Relaxed structures: P4/nmm NdOCl(001) on Fd-3m Si(100)

1 cell of NdOCl(001) on 1 of Si(100), with [010] along [011]; the film is strained by −4.7% and −4.7% in the plane and +5.9% along its normal. The learned potential PET-MAD placed the film on the substrate, for up to three pairs of terminations. DFT then relaxed up to 6 Å on each side of the interface, with the rest of the substrate held and the rest of the film rigid, and the same atoms of each slab alone.

The interface (6 Cl, 2 H, 6 Nd, 6 O and 17 Si atoms), relaxed in r2SCAN+rVV10:
37
Lattice="3.8403 0 0 0 3.8403 0 0 0 60.48" pbc="T T F"
H 1.923 1.659 7.538
H 1.915 3.691 8.688
Si 1.92 2.223 8.911
Si 3.839 1.895 10.202
Si 0 3.818 11.559
Si 1.92 0.002 12.915
Si 1.92 1.92 14.27
Si 0 1.92 15.627
Si 0 0 16.985
Si 1.92 0 18.343
Si 1.92 1.92 19.701
Si 0 1.92 21.058
Si 0 0 22.416
Si 1.92 0 23.774
Si 1.92 1.92 25.132
Si 0.001 1.92 26.499
Si 0.033 0 27.867
Si 1.957 3.838 29.235
Si 1.532 1.918 30.48
Cl 3.355 3.832 32.869
Nd 1.459 1.911 34.29
O 3.382 1.911 35.557
O 1.463 3.831 35.555
Nd 3.385 3.831 36.822
Cl 1.474 1.91 38.215
Cl 3.395 3.831 40.03
Nd 1.474 1.911 41.427
O 3.395 1.911 42.703
O 1.474 3.831 42.705
Nd 3.394 3.831 43.98
Cl 1.474 1.91 45.378
Cl 3.395 3.831 47.193
Nd 1.476 1.911 48.646
O 3.399 1.912 49.962
O 1.479 3.833 49.965
Nd 3.396 3.831 51.285
Cl 1.476 1.913 52.796

The strained slab of P4/nmm NdOCl(001) alone (6 Cl, 6 Nd and 6 O atoms), relaxed in r2SCAN+rVV10:
18
Lattice="3.8403 0 0 0 3.8403 0 0 0 33.6" pbc="T T F"
Cl 3.505 3.827 6.903
Nd 1.584 1.907 8.378
O 3.505 1.907 9.643
O 1.584 3.827 9.643
Nd 3.505 3.827 10.91
Cl 1.584 1.907 12.311
Cl 3.505 3.828 14.125
Nd 1.584 1.908 15.522
O 3.504 1.908 16.798
O 1.584 3.828 16.8
Nd 3.504 3.827 18.075
Cl 1.584 1.907 19.474
Cl 3.505 3.828 21.288
Nd 1.585 1.908 22.741
O 3.509 1.909 24.057
O 1.589 3.829 24.06
Nd 3.506 3.828 25.38
Cl 1.586 1.91 26.891
